Relaxed structures from a DFT study of CF2 adsorbed on amorphous SiO2 with 4.1 Si-CH3 per nm²

They can include metastable forms and reference structures, such as a clean host or a free molecule. Learned potentials proposed many of the starting structures, and made any amorphous part.

A slab (C7F2H24O54Si29), relaxed in r2SCAN+rVV10 with the first 34 atoms held:
116
Lattice="12.0481 0 0 -0.1842 12.0409 0 0 0 28" pbc="T T F"
H 6.495 8.504 5
H 1.397 2.37 5.221
H 5.891 4.253 5.189
H 11.44 11.547 5.236
O 0.269 11.591 5.618
O 0.771 2.226 5.933
O 8.161 3.645 6.092
H 10.633 4.226 6.212
Si 6.606 3.958 6.436
Si 6.571 8.685 6.449
Si 0.771 0.764 6.654
O 7.192 10.182 6.744
H 2.94 4.14 6.884
Si 9.444 3.98 7.027
O 5.941 2.668 7.147
O 7.549 7.546 7.092
O 5.076 8.57 7.086
O 2.237 0.405 7.21
O 6.488 5.182 7.481
O 9.145 0.083 7.704
O 11.695 0.874 7.784
O 9.067 5.368 7.81
O 3.884 10.753 7.875
O 9.703 2.679 7.951
Si 7.654 6.183 7.968
Si 7.948 10.878 8
Si 3.326 0.06 8.346
Si 10.2 1.178 8.301
Si 4.285 9.267 8.312
O 8.806 9.659 8.647
O 2.967 8.441 8.835
O 6.863 11.426 9.101
O 5.329 9.28 9.562
O 2.308 11.819 9.685
Si 2.997 4.307 8.333
O 2.996 5.901 8.476
O 4.47 1.163 8.659
Si 5.356 2.517 8.666
O 4.366 3.743 8.979
O 1.777 3.637 9.17
O 7.331 6.449 9.53
Si 2.85 7.03 9.592
O 6.508 2.619 9.82
O 10.337 1.089 9.901
Si 9.221 9.48 10.204
O 1.421 6.809 10.332
O 10.699 10.043 10.441
O 11.703 3.282 10.58
O 4.144 7.033 10.584
Si 1.274 3.342 10.683
O 9.04 7.969 10.716
Si 7.105 11.452 10.711
O 9.014 3.141 10.822
Si 10.44 2.336 10.932
Si 4.979 8.4 10.917
Si 7.573 2.4 11.026
Si 7.7 7.084 10.968
Si 2.024 0.32 11.13
O 7.931 0.835 11.062
O 8.199 10.349 11.093
O 1.962 1.955 11.206
O 0.339 11.852 11.354
O 6.421 7.961 11.512
O 1.658 4.593 11.686
Si 11.458 10.606 11.75
O 5.884 11.227 11.746
Si 1.172 6.159 11.803
O 3.969 9.257 11.845
F 4.682 4.338 11.862
O 8.05 5.996 12.088
O 0.336 9.357 12.192
O 2.795 11.672 12.248
O 10.74 1.774 12.404
O 11.723 6.207 12.435
O 7.055 2.708 12.541
O 1.959 7.204 12.791
Si 3.385 10.314 12.931
O 10.419 11.195 12.866
F 4.05 2.836 13.134
C 4.531 4.048 13.121
H 10.385 4.327 13.158
H 8.906 3.462 13.291
Si 1.17 8.551 13.323
Si 6 11.185 13.407
Si 10.334 0.655 13.505
Si 8.568 5.855 13.641
H 7.113 9.064 13.681
H 8.319 10.339 13.713
C 9.473 4.25 13.751
O 6.226 0.662 13.941
O 8.774 0.969 13.858
Si 7.363 1.8 13.906
O 2.27 9.587 13.862
O 4.568 10.662 13.945
Si 11.331 6.649 13.998
O 9.742 6.964 13.996
C 7.317 10.075 14.037
O 0.072 8.038 14.388
H 6.302 5.488 14.534
H 6.796 7.172 14.673
H 0.379 0.715 14.769
H 9.744 3.964 14.764
H -0.062 4.384 14.827
C 7.142 6.141 14.773
C 11.368 0.827 15.013
H 7.284 10.066 15.129
C -0.08 5.402 15.211
H 6.133 3.21 15.446
H 11.228 1.803 15.481
C 7.126 2.755 15.458
H 0.943 5.685 15.471
H 11.115 0.059 15.746
H 7.854 3.531 15.665
H 7.42 5.989 15.818
H 11.386 5.41 16.136
H 7.144 2.034 16.279

A slab (C7F2H24O54Si29), relaxed in r2SCAN+rVV10 with the first 34 atoms held:
116
Lattice="12.0481 0 0 -0.1842 12.0409 0 0 0 28" pbc="T T F"
H 6.495 8.504 5
H 1.397 2.37 5.221
H 5.891 4.253 5.189
H 11.44 11.547 5.236
O 0.269 11.591 5.618
O 0.771 2.226 5.933
O 8.161 3.645 6.092
H 10.633 4.226 6.212
Si 6.606 3.958 6.436
Si 6.571 8.685 6.449
Si 0.771 0.764 6.654
O 7.192 10.182 6.744
H 2.94 4.14 6.884
Si 9.444 3.98 7.027
O 5.941 2.668 7.147
O 7.549 7.546 7.092
O 5.076 8.57 7.086
O 2.237 0.405 7.21
O 6.488 5.182 7.481
O 9.145 0.083 7.704
O 11.695 0.874 7.784
O 9.067 5.368 7.81
O 3.884 10.753 7.875
O 9.703 2.679 7.951
Si 7.654 6.183 7.968
Si 7.948 10.878 8
Si 3.326 0.06 8.346
Si 10.2 1.178 8.301
Si 4.285 9.267 8.312
O 8.806 9.659 8.647
O 2.967 8.441 8.835
O 6.863 11.426 9.101
O 5.329 9.28 9.562
O 2.308 11.819 9.685
Si 2.998 4.307 8.333
O 2.997 5.901 8.476
O 4.47 1.163 8.658
Si 5.356 2.517 8.667
O 4.364 3.742 8.984
O 1.775 3.638 9.167
O 7.329 6.448 9.53
Si 2.849 7.031 9.592
O 6.508 2.62 9.823
O 10.338 1.09 9.9
Si 9.219 9.478 10.204
O 1.421 6.808 10.332
O 10.699 10.037 10.441
O 11.702 3.287 10.58
O 4.142 7.035 10.583
Si 1.273 3.343 10.681
O 9.038 7.967 10.716
Si 7.105 11.453 10.711
O 9.016 3.142 10.819
Si 10.441 2.337 10.932
Si 4.979 8.401 10.917
Si 7.576 2.4 11.026
Si 7.699 7.082 10.968
Si 2.02 0.318 11.128
O 7.933 0.835 11.061
O 8.199 10.349 11.093
O 1.952 1.951 11.201
O 0.336 11.847 11.35
O 6.42 7.958 11.513
O 1.665 4.592 11.683
Si 11.458 10.6 11.749
O 5.884 11.23 11.745
Si 1.175 6.157 11.803
O 3.971 9.259 11.846
F 4.811 4.568 11.954
O 8.051 5.992 12.086
O 0.339 9.353 12.19
O 2.791 11.673 12.248
O 10.743 1.772 12.402
O 11.728 6.203 12.438
O 7.063 2.711 12.542
O 1.963 7.202 12.79
F 4.097 2.849 12.854
Si 3.384 10.316 12.931
O 10.42 11.191 12.865
C 4.585 4.029 13.117
H 10.393 4.325 13.157
H 8.914 3.458 13.289
Si 1.173 8.549 13.322
Si 6 11.189 13.407
Si 10.337 0.652 13.502
Si 8.572 5.852 13.638
C 9.48 4.249 13.748
H 7.11 9.067 13.681
H 8.317 10.341 13.713
O 6.228 0.667 13.94
O 8.778 0.965 13.855
Si 7.369 1.801 13.907
O 2.271 9.586 13.862
O 4.566 10.669 13.945
Si 11.333 6.648 13.999
O 9.743 6.964 13.992
C 7.314 10.077 14.037
O 0.075 8.037 14.387
H 6.315 5.46 14.547
H 6.78 7.155 14.656
H 0.384 0.71 14.764
H 9.751 3.962 14.762
H -0.052 4.387 14.832
C 7.145 6.132 14.771
C 11.373 0.824 15.009
H 7.281 10.069 15.129
C 11.964 5.404 15.22
H 11.235 1.801 15.476
C 7.14 2.751 15.463
H 6.141 3.193 15.463
H 0.932 5.694 15.495
H 11.119 0.057 15.743
H 7.861 3.535 15.662
H 7.428 6 15.817
H 11.369 5.404 16.135
H 7.179 2.028 16.282

A slab (C7F2H24O54Si29), relaxed in r2SCAN+rVV10 with the first 34 atoms held:
116
Lattice="12.0481 0 0 -0.1842 12.0409 0 0 0 28" pbc="T T F"
H 6.495 8.504 5
H 1.397 2.37 5.221
H 5.891 4.253 5.189
H 11.44 11.547 5.236
O 0.269 11.591 5.618
O 0.771 2.226 5.933
O 8.161 3.645 6.092
H 10.633 4.226 6.212
Si 6.606 3.958 6.436
Si 6.571 8.685 6.449
Si 0.771 0.764 6.654
O 7.192 10.182 6.744
H 2.94 4.14 6.884
Si 9.444 3.98 7.027
O 5.941 2.668 7.147
O 7.549 7.546 7.092
O 5.076 8.57 7.086
O 2.237 0.405 7.21
O 6.488 5.182 7.481
O 9.145 0.083 7.704
O 11.695 0.874 7.784
O 9.067 5.368 7.81
O 3.884 10.753 7.875
O 9.703 2.679 7.951
Si 7.654 6.183 7.968
Si 7.948 10.878 8
Si 3.326 0.06 8.346
Si 10.2 1.178 8.301
Si 4.285 9.267 8.312
O 8.806 9.659 8.647
O 2.967 8.441 8.835
O 6.863 11.426 9.101
O 5.329 9.28 9.562
O 2.308 11.819 9.685
Si 2.998 4.307 8.334
O 2.996 5.901 8.476
O 4.47 1.163 8.659
Si 5.356 2.517 8.667
O 4.364 3.742 8.985
O 1.775 3.637 9.167
O 7.329 6.447 9.53
Si 2.849 7.031 9.591
O 6.507 2.62 9.824
O 10.339 1.09 9.9
Si 9.219 9.478 10.204
O 1.421 6.809 10.332
O 10.699 10.036 10.442
O 11.701 3.289 10.581
O 4.142 7.035 10.582
Si 1.272 3.342 10.681
O 9.038 7.967 10.715
Si 7.105 11.453 10.711
O 9.016 3.142 10.819
Si 10.442 2.337 10.931
Si 4.979 8.401 10.917
Si 7.576 2.4 11.026
Si 7.699 7.081 10.968
Si 2.019 0.317 11.128
O 7.933 0.835 11.062
O 8.199 10.349 11.093
O 1.948 1.949 11.2
O 0.336 11.844 11.351
O 6.42 7.957 11.513
O 1.667 4.591 11.682
Si 11.458 10.598 11.75
O 5.884 11.23 11.746
Si 1.177 6.156 11.804
O 3.971 9.259 11.847
F 4.866 4.646 12.005
O 8.053 5.992 12.086
O 0.337 9.35 12.192
O 2.792 11.673 12.248
O 10.743 1.771 12.401
O 11.73 6.201 12.439
O 7.067 2.711 12.544
F 4.127 2.861 12.741
O 1.965 7.201 12.791
Si 3.384 10.316 12.931
O 10.42 11.189 12.865
C 4.606 4.015 13.113
H 10.397 4.323 13.158
H 8.919 3.455 13.289
Si 1.174 8.547 13.323
Si 6 11.189 13.408
Si 10.338 0.651 13.502
Si 8.575 5.85 13.637
C 9.483 4.247 13.748
H 7.109 9.067 13.684
H 8.317 10.34 13.713
O 6.228 0.667 13.94
O 8.779 0.963 13.855
Si 7.37 1.8 13.909
O 2.271 9.586 13.861
O 4.566 10.669 13.945
Si 11.335 6.645 14.001
O 9.745 6.961 13.994
C 7.314 10.077 14.038
O 0.077 8.034 14.389
H 6.322 5.448 14.552
H 6.774 7.147 14.649
H 0.386 0.712 14.761
H 9.754 3.962 14.762
H -0.046 4.384 14.829
C 7.147 6.128 14.77
C 11.375 0.824 15.008
H 7.281 10.071 15.131
C -0.081 5.4 15.219
H 11.236 1.801 15.475
C 7.144 2.748 15.466
H 6.143 3.183 15.47
H 0.934 5.691 15.496
H 11.123 0.057 15.742
H 7.861 3.536 15.662
H 7.433 6.004 15.817
H 11.371 5.395 16.134
H 7.191 2.025 16.284

A slab (C7F2H24O54Si29), relaxed in r2SCAN+rVV10 with the first 34 atoms held:
116
Lattice="12.0481 0 0 -0.1842 12.0409 0 0 0 28" pbc="T T F"
H 6.495 8.504 5
H 1.397 2.37 5.221
H 5.891 4.253 5.189
H 11.44 11.547 5.236
O 0.269 11.591 5.618
O 0.771 2.226 5.933
O 8.161 3.645 6.092
H 10.633 4.226 6.212
Si 6.606 3.958 6.436
Si 6.571 8.685 6.449
Si 0.771 0.764 6.654
O 7.192 10.182 6.744
H 2.94 4.14 6.884
Si 9.444 3.98 7.027
O 5.941 2.668 7.147
O 7.549 7.546 7.092
O 5.076 8.57 7.086
O 2.237 0.405 7.21
O 6.488 5.182 7.481
O 9.145 0.083 7.704
O 11.695 0.874 7.784
O 9.067 5.368 7.81
O 3.884 10.753 7.875
O 9.703 2.679 7.951
Si 7.654 6.183 7.968
Si 7.948 10.878 8
Si 3.326 0.06 8.346
Si 10.2 1.178 8.301
Si 4.285 9.267 8.312
O 8.806 9.659 8.647
O 2.967 8.441 8.835
O 6.863 11.426 9.101
O 5.329 9.28 9.562
O 2.308 11.819 9.685
Si 2.995 4.306 8.335
O 2.984 5.9 8.48
O 4.469 1.165 8.66
Si 5.356 2.52 8.666
O 4.366 3.747 8.983
O 1.779 3.63 9.172
O 7.332 6.456 9.527
Si 2.848 7.031 9.595
O 6.513 2.631 9.814
O 10.33 1.085 9.902
Si 9.23 9.486 10.2
O 1.421 6.82 10.343
O 10.71 10.046 10.435
O 11.708 3.271 10.576
O 4.149 7.027 10.58
Si 1.278 3.34 10.688
O 9.044 7.977 10.719
Si 7.108 11.455 10.71
O 9.017 3.138 10.831
Si 10.442 2.331 10.936
Si 4.98 8.397 10.915
Si 7.566 2.411 11.03
Si 7.706 7.088 10.963
Si 2.031 0.321 11.133
O 7.913 0.843 11.06
O 8.216 10.364 11.088
O 1.976 1.956 11.215
O 0.344 11.857 11.357
O 6.425 7.962 11.512
O 1.647 4.597 11.684
Si 11.464 10.61 11.747
Si 1.165 6.159 11.81
O 3.967 9.246 11.846
O 5.899 11.201 11.753
O 8.063 5.993 12.073
O 0.341 9.36 12.188
O 2.803 11.664 12.247
O 10.757 1.769 12.405
O 11.712 6.213 12.441
O 7.041 2.724 12.539
O 1.947 7.2 12.806
Si 3.384 10.304 12.932
O 10.418 11.192 12.862
H 10.394 4.322 13.173
H 8.914 3.455 13.293
Si 1.162 8.553 13.327
Si 5.992 11.19 13.413
Si 10.323 0.655 13.501
H 8.311 10.357 13.528
Si 8.563 5.846 13.628
H 7.134 9.079 13.568
O 8.756 0.968 13.8
C 9.475 4.247 13.755
O 6.211 0.665 13.93
Si 7.351 1.805 13.894
O 2.267 9.585 13.865
O 4.573 10.642 13.945
Si 11.316 6.659 14.002
O 9.721 6.969 14.002
C 7.362 10.067 13.979
O 0.05 8.054 14.384
H 6.307 5.406 14.476
H 6.697 7.116 14.585
C 7.102 6.111 14.724
H 0.329 0.673 14.833
H 9.735 3.966 14.773
H -0.052 4.406 14.84
C 11.314 0.818 15.036
C 11.946 5.421 15.228
H 11.182 1.802 15.488
C 7.143 2.721 15.471
H 6.119 3.094 15.533
H 0.906 5.723 15.518
C 7.571 9.919 15.458
H 7.821 3.547 15.651
H 8.372 9.22 15.718
H 11.007 0.068 15.768
H 7.346 5.998 15.782
F 7.89 11.13 16.03
H 11.338 5.412 16.136
F 6.43 9.486 16.078
H 7.269 1.986 16.27

A slab (C7F2H24O54Si29), relaxed in r2SCAN+rVV10 with the first 34 atoms held:
116
Lattice="12.0481 0 0 -0.1842 12.0409 0 0 0 28" pbc="T T F"
H 6.495 8.504 5
H 1.397 2.37 5.221
H 5.891 4.253 5.189
H 11.44 11.547 5.236
O 0.269 11.591 5.618
O 0.771 2.226 5.933
O 8.161 3.645 6.092
H 10.633 4.226 6.212
Si 6.606 3.958 6.436
Si 6.571 8.685 6.449
Si 0.771 0.764 6.654
O 7.192 10.182 6.744
H 2.94 4.14 6.884
Si 9.444 3.98 7.027
O 5.941 2.668 7.147
O 7.549 7.546 7.092
O 5.076 8.57 7.086
O 2.237 0.405 7.21
O 6.488 5.182 7.481
O 9.145 0.083 7.704
O 11.695 0.874 7.784
O 9.067 5.368 7.81
O 3.884 10.753 7.875
O 9.703 2.679 7.951
Si 7.654 6.183 7.968
Si 7.948 10.878 8
Si 3.326 0.06 8.346
Si 10.2 1.178 8.301
Si 4.285 9.267 8.312
O 8.806 9.659 8.647
O 2.967 8.441 8.835
O 6.863 11.426 9.101
O 5.329 9.28 9.562
O 2.308 11.819 9.685
Si 2.995 4.305 8.335
O 2.98 5.898 8.477
O 4.467 1.167 8.658
Si 5.353 2.52 8.663
O 4.367 3.749 8.983
O 1.783 3.619 9.174
O 7.334 6.455 9.527
Si 2.849 7.03 9.594
O 6.514 2.628 9.805
O 10.33 1.088 9.902
Si 9.224 9.492 10.207
O 1.421 6.811 10.339
O 10.698 10.059 10.466
O 11.713 3.266 10.584
O 4.152 7.023 10.574
Si 1.286 3.331 10.69
O 9.045 7.979 10.715
Si 7.1 11.458 10.711
O 9.014 3.146 10.82
Si 10.436 2.339 10.927
Si 4.984 8.393 10.914
Si 7.566 2.413 11.019
Si 7.709 7.089 10.962
Si 2.033 0.309 11.137
O 7.917 0.846 11.062
O 8.203 10.362 11.095
O 1.978 1.948 11.228
O 0.339 11.862 11.361
O 6.428 7.957 11.511
O 1.654 4.588 11.685
O 5.88 11.221 11.741
Si 1.165 6.151 11.806
Si 11.462 10.62 11.774
O 3.976 9.236 11.85
O 8.072 5.99 12.067
O 0.332 9.368 12.22
O 2.812 11.641 12.23
O 10.725 1.782 12.408
O 11.714 6.194 12.44
O 7.032 2.737 12.523
O 1.945 7.192 12.799
Si 3.386 10.291 12.937
O 10.421 11.216 12.895
H 10.382 4.308 13.187
H 8.9 3.443 13.313
Si 1.166 8.543 13.338
Si 5.987 11.195 13.402
Si 10.27 0.671 13.492
Si 8.562 5.846 13.625
H 7.104 9.091 13.727
H 8.317 10.357 13.701
O 8.711 0.969 13.824
C 9.461 4.241 13.765
O 6.168 0.683 13.911
Si 7.303 1.82 13.879
O 2.29 9.548 13.871
O 4.572 10.641 13.948
Si 11.323 6.638 14.002
O 9.731 6.949 14.005
C 7.319 10.111 14.049
H 0.942 1.906 14.187
H 6.289 5.437 14.449
O 0.061 8.026 14.395
F 0.999 11.985 14.47
H 6.721 7.138 14.582
C 7.097 6.121 14.714
H 9.716 3.978 14.79
H 11.968 4.371 14.844
C 0.641 1.13 14.899
C 11.208 0.971 15.068
H 7.301 10.134 15.141
C 11.957 5.392 15.221
C 7.089 2.751 15.449
H 10.814 1.891 15.51
H 6.07 3.14 15.491
H 0.934 5.669 15.476
H 7.776 3.569 15.631
H 11.032 0.162 15.784
H 7.332 5.989 15.771
F 1.242 1.419 16.095
H 11.379 5.409 16.147
H 7.189 2.027 16.262

A slab (C7F2H24O54Si29), relaxed in r2SCAN+rVV10 with the first 34 atoms held:
116
Lattice="12.0481 0 0 -0.1842 12.0409 0 0 0 28" pbc="T T F"
H 6.495 8.504 5
H 1.397 2.37 5.221
H 5.891 4.253 5.189
H 11.44 11.547 5.236
O 0.269 11.591 5.618
O 0.771 2.226 5.933
O 8.161 3.645 6.092
H 10.633 4.226 6.212
Si 6.606 3.958 6.436
Si 6.571 8.685 6.449
Si 0.771 0.764 6.654
O 7.192 10.182 6.744
H 2.94 4.14 6.884
Si 9.444 3.98 7.027
O 5.941 2.668 7.147
O 7.549 7.546 7.092
O 5.076 8.57 7.086
O 2.237 0.405 7.21
O 6.488 5.182 7.481
O 9.145 0.083 7.704
O 11.695 0.874 7.784
O 9.067 5.368 7.81
O 3.884 10.753 7.875
O 9.703 2.679 7.951
Si 7.654 6.183 7.968
Si 7.948 10.878 8
Si 3.326 0.06 8.346
Si 10.2 1.178 8.301
Si 4.285 9.267 8.312
O 8.806 9.659 8.647
O 2.967 8.441 8.835
O 6.863 11.426 9.101
O 5.329 9.28 9.562
O 2.308 11.819 9.685
Si 2.994 4.305 8.335
O 2.982 5.899 8.481
O 4.468 1.165 8.658
Si 5.355 2.519 8.666
O 4.365 3.746 8.984
O 1.777 3.627 9.171
O 7.327 6.457 9.527
Si 2.847 7.031 9.596
O 6.512 2.627 9.814
O 10.332 1.087 9.902
Si 9.228 9.486 10.203
O 1.422 6.818 10.347
O 10.709 10.042 10.438
O 11.71 3.271 10.588
O 4.149 7.028 10.58
Si 1.281 3.339 10.69
O 9.041 7.975 10.716
Si 7.105 11.452 10.711
O 9.015 3.141 10.822
Si 10.439 2.333 10.936
Si 4.977 8.4 10.915
Si 7.568 2.409 11.027
Si 7.699 7.095 10.96
Si 2.03 0.32 11.133
O 7.912 0.84 11.068
O 8.213 10.361 11.091
O 1.977 1.954 11.215
O 0.344 11.855 11.36
O 6.42 7.964 11.516
O 1.663 4.595 11.683
O 5.886 11.197 11.739
Si 1.179 6.156 11.816
O 3.96 9.247 11.843
Si 11.461 10.608 11.751
O 8.047 5.994 12.072
O 0.336 9.358 12.197
O 2.803 11.668 12.248
O 10.732 1.774 12.41
O 7.05 2.729 12.538
O 11.735 6.195 12.463
O 1.963 7.205 12.803
Si 3.387 10.309 12.931
O 10.415 11.196 12.861
H 10.39 4.31 13.203
H 8.888 3.477 13.298
Si 1.171 8.554 13.328
Si 6.004 11.176 13.401
Si 10.315 0.652 13.505
Si 8.589 5.872 13.611
H 8.325 10.33 13.679
O 8.752 0.966 13.842
C 9.459 4.258 13.769
H 7.114 9.065 13.783
O 6.2 0.664 13.903
Si 7.34 1.799 13.888
O 2.271 9.59 13.866
O 4.577 10.639 13.943
Si 11.326 6.661 14.015
O 9.736 6.992 13.963
C 7.333 10.098 14.055
H 6.507 6.989 14.303
O 0.075 8.045 14.396
H 6.454 5.276 14.636
C 7.095 6.159 14.704
H 0.346 0.722 14.792
H 9.69 3.986 14.795
H -0.067 4.415 14.882
C 11.332 0.82 15.025
H 7.343 10.158 15.146
C 11.895 5.427 15.273
H 11.175 1.789 15.503
C 7.104 2.711 15.465
H 6.08 3.091 15.503
H 0.83 5.74 15.63
H 11.078 0.041 15.746
H 7.79 3.523 15.678
H 11.223 5.407 16.134
C 7.393 6.447 16.148
H 7.195 1.973 16.265
F 7.875 7.715 16.298
F 8.387 5.601 16.612
H 6.546 6.334 16.83
